Relaxed surfaces of MnCoO2 (R-3m)

Miller indices refer to the conventional cell with roughly a = 3.1 Å, c = 15.1 Å. A slab's termination, or an adsorbate's site, needn't be the most stable one. Unless it was free, the lattice is the bulk crystal's, which may come from another functional.

A (10-14) slab with O2H added as an adsorbate (8 Co, 1 H, 8 Mn and 18 O atoms, net moment 1 μB), relaxed in r2SCAN+U with the first 8 atoms held:
35
Lattice="-6.1819 0 0 -3.091 -6.1154 0 0 0 20.8678" pbc="T T F"
O -7.734 -4.551 5.872
O -4.643 -4.55 5.873
Co -6.191 -3.071 5.948
Co -3.101 -3.071 5.947
O -4.635 -1.584 5.93
O -1.545 -1.583 5.929
Mn -6.188 -0.028 5.893
Mn -3.096 -0.028 5.895
Mn -7.738 -4.585 8.086
Mn -4.636 -4.584 8.096
O -6.18 -3.011 8.067
O -3.1 -3.003 8.075
Co -4.642 -1.514 8.08
Co -1.549 -1.517 8.081
O -6.194 -0.03 8.101
O -3.089 -0.023 8.103
O -4.646 -1.451 10.223
O -1.546 -1.447 10.234
Co -6.189 -6.094 10.254
Co -3.093 -6.083 10.293
O -7.748 -4.605 10.306
Mn -6.188 -3.03 10.256
Mn -3.093 -3.029 10.288
O -4.63 -4.605 10.402
O -6.175 -6.094 12.329
O -6.187 -2.987 12.388
Mn -4.652 -1.465 12.436
O -3.099 -5.999 12.455
Co -7.667 -4.556 12.491
O -3.132 -3.095 12.469
Mn -1.551 -1.481 12.452
Co -4.623 -4.549 12.559
O -5.109 -4.66 14.387
O -6.524 -4.493 14.592
H -6.697 -5.207 15.222

A (10-14) slab with O2H added as an adsorbate (8 Co, 1 H, 8 Mn and 18 O atoms, net moment 3 μB), relaxed in r2SCAN+U with the first 8 atoms held:
35
Lattice="-6.1819 0 0 -3.091 -6.1154 0 0 0 20.8678" pbc="T T F"
O -7.734 -4.551 5.872
O -4.643 -4.55 5.873
Co -6.191 -3.071 5.948
Co -3.101 -3.071 5.947
O -4.635 -1.584 5.93
O -1.545 -1.583 5.929
Mn -6.188 -0.028 5.893
Mn -3.096 -0.028 5.895
Mn -7.74 -4.586 8.088
Mn -4.633 -4.584 8.09
O -6.177 -3.011 8.063
O -3.102 -3.001 8.079
Co -4.638 -1.512 8.084
Co -1.552 -1.516 8.083
O -6.194 -0.033 8.101
O -3.087 -0.021 8.102
Mn -6.195 -3.027 10.234
O -4.641 -1.444 10.237
O -1.549 -1.448 10.244
Co -6.189 -6.089 10.257
Co -3.092 -6.081 10.301
O -7.745 -4.608 10.3
Mn -3.092 -3.032 10.306
O -4.623 -4.608 10.408
O -6.138 -6.017 12.338
O -6.135 -3.063 12.342
O -3.156 -5.989 12.445
Mn -4.649 -1.493 12.444
Co -4.723 -4.557 12.458
Co -7.707 -4.547 12.521
O -3.142 -3.084 12.468
Mn -1.539 -1.475 12.459
O -4.972 -4.491 14.282
O -6.401 -4.519 14.565
H -6.478 -5.404 14.945

A (10-14) slab with O2H added as an adsorbate (8 Co, 1 H, 8 Mn and 18 O atoms, net moment 1 μB), relaxed in r2SCAN+U with the first 8 atoms held:
35
Lattice="-6.1819 0 0 -3.091 -6.1154 0 0 0 20.8678" pbc="T T F"
O -7.734 -4.551 5.872
O -4.643 -4.55 5.873
Co -6.191 -3.071 5.948
Co -3.101 -3.071 5.947
O -4.635 -1.584 5.93
O -1.545 -1.583 5.929
Mn -6.188 -0.028 5.893
Mn -3.096 -0.028 5.895
Mn -7.733 -4.584 8.095
Mn -4.64 -4.583 8.082
O -6.19 -3.004 8.071
O -3.088 -3.004 8.075
Co -4.639 -1.518 8.083
Co -1.55 -1.513 8.082
O -6.182 -0.031 8.103
O -3.1 -0.028 8.104
O -4.639 -1.449 10.239
O -1.551 -1.449 10.244
Co -6.188 -6.088 10.274
Co -3.091 -6.087 10.273
O -4.634 -4.61 10.29
Mn -6.194 -3.027 10.269
Mn -3.089 -3.027 10.284
O -7.735 -4.597 10.379
O -6.177 -6.054 12.389
O -3.065 -6.006 12.4
Co -4.682 -4.542 12.419
O -6.186 -3.023 12.42
O -3.115 -3.063 12.473
Mn -4.633 -1.485 12.454
Mn -1.546 -1.476 12.455
Co -7.758 -4.579 12.572
O -7.601 -4.396 14.442
O -6.303 -4.689 14.925
H -6.24 -4.067 15.663

A (10-14) slab with O2H added as an adsorbate (8 Co, 1 H, 8 Mn and 18 O atoms, net moment 1 μB), relaxed in r2SCAN+U with the first 8 atoms held:
35
Lattice="-6.1819 0 0 -3.091 -6.1154 0 0 0 20.8678" pbc="T T F"
O -7.734 -4.551 5.872
O -4.643 -4.55 5.873
Co -6.191 -3.071 5.948
Co -3.101 -3.071 5.947
O -4.635 -1.584 5.93
O -1.545 -1.583 5.929
Mn -6.188 -0.028 5.893
Mn -3.096 -0.028 5.895
Mn -7.732 -4.581 8.09
Mn -4.64 -4.581 8.08
O -6.186 -2.998 8.07
O -3.093 -3 8.076
Co -4.638 -1.517 8.085
Co -1.551 -1.516 8.082
O -6.184 -0.036 8.11
O -3.096 -0.032 8.106
Co -6.187 -6.09 10.272
Co -3.094 -6.086 10.275
O -7.736 -4.585 10.322
O -4.633 -4.597 10.285
Mn -6.193 -3.02 10.279
Mn -3.092 -3.024 10.292
O -4.628 -1.456 10.255
O -1.564 -1.463 10.254
O -6.169 -6.059 12.404
O -3.13 -6.023 12.395
Co -4.682 -4.556 12.402
O -6.155 -3.035 12.448
Co -7.68 -4.598 12.493
Mn -1.526 -1.456 12.462
Mn -4.673 -1.432 12.478
O -3.138 -3.023 12.61
H -2.992 -3.326 13.929
O -7.873 -4.525 14.591
O -2.696 -3.727 14.917

A (10-14) slab with O2H added as an adsorbate (8 Co, 1 H, 8 Mn and 18 O atoms, net moment 3 μB), relaxed in r2SCAN+U with the first 8 atoms held:
35
Lattice="-6.1819 0 0 -3.091 -6.1154 0 0 0 20.8678" pbc="T T F"
O -7.734 -4.551 5.872
O -4.643 -4.55 5.873
Co -6.191 -3.071 5.948
Co -3.101 -3.071 5.947
O -4.635 -1.584 5.93
O -1.545 -1.583 5.929
Mn -6.188 -0.028 5.893
Mn -3.096 -0.028 5.895
Mn -7.733 -4.59 8.094
Mn -4.639 -4.586 8.082
O -6.197 -3.004 8.07
O -3.082 -3.003 8.072
Co -4.639 -1.514 8.082
Co -1.55 -1.507 8.088
O -6.179 -0.032 8.102
O -3.101 -0.029 8.102
O -4.637 -1.443 10.24
Co -6.183 -6.092 10.291
Co -3.105 -6.092 10.295
O -4.64 -4.611 10.268
Mn -6.194 -3.014 10.251
Mn -3.087 -3.017 10.265
O -1.553 -1.439 10.273
O -7.738 -4.615 10.408
O -6.265 -5.974 12.411
O -3.069 -5.986 12.423
Co -4.647 -4.555 12.385
O -6.173 -3.08 12.366
O -3.053 -3.108 12.405
Mn -4.645 -1.443 12.435
Co -7.72 -4.505 12.465
Mn -1.533 -1.524 12.59
O -7.597 -4.368 14.287
O -1.535 -2.985 14.689
H -2.45 -2.977 15.003

A (10-14) slab with O2H added as an adsorbate (8 Co, 1 H, 8 Mn and 18 O atoms, net moment 3 μB), relaxed in r2SCAN+U with the first 8 atoms held:
35
Lattice="-6.1819 0 0 -3.091 -6.1154 0 0 0 20.8678" pbc="T T F"
O -7.734 -4.551 5.872
O -4.643 -4.55 5.873
Co -6.191 -3.071 5.948
Co -3.101 -3.071 5.947
O -4.635 -1.584 5.93
O -1.545 -1.583 5.929
Mn -6.188 -0.028 5.893
Mn -3.096 -0.028 5.895
Mn -7.738 -4.584 8.093
Mn -4.641 -4.583 8.079
O -6.193 -3.005 8.07
O -3.091 -3.001 8.069
Co -4.642 -1.52 8.087
Co -1.551 -1.519 8.081
O -6.183 -0.034 8.105
O -3.103 -0.035 8.112
O -1.534 -1.483 10.242
Co -6.181 -6.087 10.27
Co -3.107 -6.103 10.27
O -4.655 -4.588 10.272
Mn -6.189 -3.037 10.269
Mn -3.101 -3.02 10.287
O -4.665 -1.463 10.254
O -7.724 -4.588 10.371
O -3.157 -6.092 12.362
O -6.14 -5.984 12.359
Co -7.781 -4.601 12.438
Co -4.538 -4.572 12.42
O -3.126 -3.009 12.434
Mn -1.606 -1.458 12.464
Mn -4.592 -1.354 12.488
O -6.073 -2.988 12.661
H -6.281 -3.225 13.64
O -7.778 -4.618 14.313
O -6.912 -3.823 14.886

A (10-14) slab with O2H added as an adsorbate (8 Co, 1 H, 8 Mn and 18 O atoms, net moment 1 μB), relaxed in r2SCAN+U with the first 8 atoms held:
35
Lattice="-6.1819 0 0 -3.091 -6.1154 0 0 0 20.8678" pbc="T T F"
O -7.734 -4.551 5.872
O -4.643 -4.55 5.873
Co -6.191 -3.071 5.948
Co -3.101 -3.071 5.947
O -4.635 -1.584 5.93
O -1.545 -1.583 5.929
Mn -6.188 -0.028 5.893
Mn -3.096 -0.028 5.895
Mn -7.731 -4.581 8.091
Mn -4.641 -4.581 8.081
O -6.187 -3 8.076
O -3.092 -2.999 8.07
Co -4.643 -1.518 8.084
Co -1.546 -1.516 8.082
O -6.184 -0.032 8.105
O -3.097 -0.036 8.109
Co -6.188 -6.083 10.271
Co -3.093 -6.086 10.271
O -7.727 -4.592 10.331
O -4.647 -4.597 10.285
Mn -6.19 -3.029 10.297
Mn -3.09 -3.021 10.276
O -4.654 -1.456 10.252
O -1.536 -1.459 10.253
O -6.162 -6.018 12.388
O -3.113 -6.042 12.407
Co -4.605 -4.543 12.408
O -3.124 -3.027 12.448
Co -7.783 -4.599 12.522
Mn -4.614 -1.433 12.463
Mn -1.573 -1.45 12.455
O -6.144 -3.019 12.587
H -6.365 -3.238 13.994
O -7.677 -4.443 14.532
O -6.736 -3.587 14.931

A (10-14) slab with O2H added as an adsorbate (8 Co, 1 H, 8 Mn and 18 O atoms, net moment 1 μB), relaxed in r2SCAN+U with the first 8 atoms held:
35
Lattice="-6.1819 0 0 -3.091 -6.1154 0 0 0 20.8678" pbc="T T F"
O -7.734 -4.551 5.872
O -4.643 -4.55 5.873
Co -6.191 -3.071 5.948
Co -3.101 -3.071 5.947
O -4.635 -1.584 5.93
O -1.545 -1.583 5.929
Mn -6.188 -0.028 5.893
Mn -3.096 -0.028 5.895
Mn -7.731 -4.584 8.093
Mn -4.64 -4.583 8.078
O -6.187 -3.002 8.077
O -3.092 -3.001 8.07
Co -4.642 -1.518 8.084
Co -1.546 -1.518 8.083
O -6.183 -0.033 8.105
O -3.096 -0.038 8.109
Co -6.185 -6.087 10.272
Co -3.097 -6.093 10.272
O -7.728 -4.591 10.333
O -4.65 -4.602 10.28
Mn -6.185 -3.03 10.291
Mn -3.093 -3.022 10.273
O -4.651 -1.454 10.252
O -1.536 -1.469 10.253
O -3.125 -6.063 12.4
O -6.161 -6.009 12.393
Co -4.581 -4.556 12.409
O -3.128 -3.026 12.435
Co -7.763 -4.608 12.5
Mn -1.579 -1.458 12.46
Mn -4.611 -1.426 12.468
O -6.122 -3.016 12.603
H -6.276 -3.299 13.901
O -7.675 -4.378 14.552
O -6.597 -3.692 14.899

A (10-14) slab with O2H added as an adsorbate (8 Co, 1 H, 8 Mn and 18 O atoms, net moment 1 μB), relaxed in r2SCAN+U with the first 8 atoms held:
35
Lattice="-6.1819 0 0 -3.091 -6.1154 0 0 0 20.8678" pbc="T T F"
O -7.734 -4.551 5.872
O -4.643 -4.55 5.873
Co -6.191 -3.071 5.948
Co -3.101 -3.071 5.947
O -4.635 -1.584 5.93
O -1.545 -1.583 5.929
Mn -6.188 -0.028 5.893
Mn -3.096 -0.028 5.895
Mn -7.732 -4.589 8.086
Mn -4.64 -4.589 8.082
O -6.188 -3.008 8.079
O -3.092 -3.006 8.073
Co -4.642 -1.526 8.083
Co -1.547 -1.523 8.081
O -6.184 -0.04 8.099
O -3.096 -0.043 8.103
O -1.534 -1.476 10.25
Co -6.187 -6.097 10.269
Co -3.095 -6.103 10.272
O -7.73 -4.608 10.324
O -4.652 -4.609 10.284
Mn -6.188 -3.044 10.288
Mn -3.091 -3.036 10.272
O -4.652 -1.477 10.251
O -3.126 -6.073 12.397
O -6.163 -6.017 12.387
Co -4.576 -4.563 12.409
O -3.102 -3.039 12.44
Co -7.763 -4.615 12.517
Mn -1.577 -1.461 12.46
Mn -4.604 -1.435 12.465
O -6.105 -3.028 12.62
H -6.293 -3.261 13.867
O -7.66 -4.403 14.565
O -6.663 -3.603 14.905

A (10-14) slab (8 Co, 8 Mn and 16 O atoms), relaxed in r2SCAN+U with the first 8 atoms held:
32
Lattice="-6.1819 0 0 -3.091 -6.1154 0 0 0 20.8678" pbc="T T F"
O -7.734 -4.551 5.872
O -4.643 -4.55 5.873
Co -6.191 -3.071 5.948
Co -3.101 -3.071 5.947
O -4.635 -1.584 5.93
O -1.545 -1.583 5.929
Mn -6.188 -0.028 5.893
Mn -3.096 -0.028 5.895
Mn -7.732 -4.583 8.083
Mn -4.64 -4.583 8.084
O -6.185 -2.998 8.074
O -3.094 -2.998 8.074
Co -4.641 -1.515 8.085
Co -1.548 -1.514 8.084
O -6.186 -0.035 8.106
O -3.095 -0.037 8.108
Co -6.186 -6.087 10.283
Co -3.094 -6.087 10.283
O -7.729 -4.601 10.291
O -4.641 -4.603 10.293
Mn -6.188 -3.021 10.284
Mn -3.094 -3.018 10.283
O -4.643 -1.451 10.261
O -1.548 -1.45 10.261
O -6.186 -6.019 12.434
O -3.094 -6.012 12.437
Co -7.739 -4.533 12.422
Co -4.643 -4.531 12.419
O -6.188 -3.049 12.499
O -3.096 -3.05 12.493
Mn -4.642 -1.462 12.472
Mn -1.55 -1.458 12.471
